Relaxed structures: P-62m TaN(11-20) on I4/mmm Ba3In2O6(001)

2 cells of TaN(11-20) on 3 of Ba3In2O6(001), with [0001] along [1-10]; the film is strained by +2.1% and −1.1% in the plane and +0.1% along its normal. The learned potential PET-MAD placed the film on the substrate, for up to three pairs of terminations. DFT then relaxed up to 6 Å on each side of the interface, with the rest of the substrate held and the rest of the film rigid, and the same atoms of each slab alone.

The strained slab of P-62m TaN(11-20) alone (30 N and 30 Ta atoms), relaxed in r2SCAN+rVV10:
60
Lattice="4.1927 4.1927 0 -8.3855 4.1927 0 0 0 25.6" pbc="T T F"
N 0.167 1.924 7.063
N -4.368 2.264 7.063
N 2.263 4.021 7.063
N -2.272 4.36 7.063
N -6.293 4.191 7.454
N -4.197 6.287 7.454
Ta -0.034 0.03 7.896
Ta 2.063 2.127 7.896
Ta -4.167 4.159 7.896
Ta -2.07 6.255 7.897
Ta -1.052 3.142 7.964
Ta 1.044 5.238 7.964
N 0.86 1.232 9.564
N -5.063 2.955 9.564
N 2.957 3.328 9.564
N -2.967 5.052 9.564
N -1.053 3.142 10.017
N 1.043 5.238 10.017
Ta -1.046 1.045 10.569
Ta -3.157 3.143 10.569
Ta 1.051 3.141 10.569
Ta -6.295 4.19 10.567
Ta -1.061 5.239 10.569
Ta -4.198 6.287 10.567
N 0.175 1.93 12.139
N -4.378 2.258 12.139
N 2.271 4.026 12.139
N -2.281 4.354 12.139
N -6.294 4.189 12.614
N -4.198 6.285 12.614
Ta 2.089 2.096 13.166
Ta -1.052 3.143 13.183
Ta -4.195 4.187 13.164
Ta 4.185 4.192 13.166
Ta 1.044 5.24 13.183
Ta -2.099 6.284 13.164
N 0.893 1.194 14.774
N -5.098 2.994 14.775
N 2.989 3.291 14.774
N -3.002 5.091 14.775
N -1.056 3.144 15.174
N 1.04 5.24 15.174
Ta -1.06 1.051 15.729
Ta -3.147 3.139 15.734
Ta 1.037 3.147 15.729
Ta -1.05 5.235 15.734
Ta -6.296 4.193 15.9
Ta -4.2 6.29 15.9
N 0.058 2.029 17.322
N -4.263 2.156 17.331
N 2.154 4.126 17.322
N -2.166 4.253 17.331
Ta -4.199 4.193 18.15
Ta -6.291 6.283 18.142
Ta -2.102 6.29 18.15
Ta -4.195 8.38 18.142
N -6.29 4.189 18.293
N -4.193 6.285 18.293
Ta -1.048 3.136 18.533
Ta 1.048 5.233 18.533
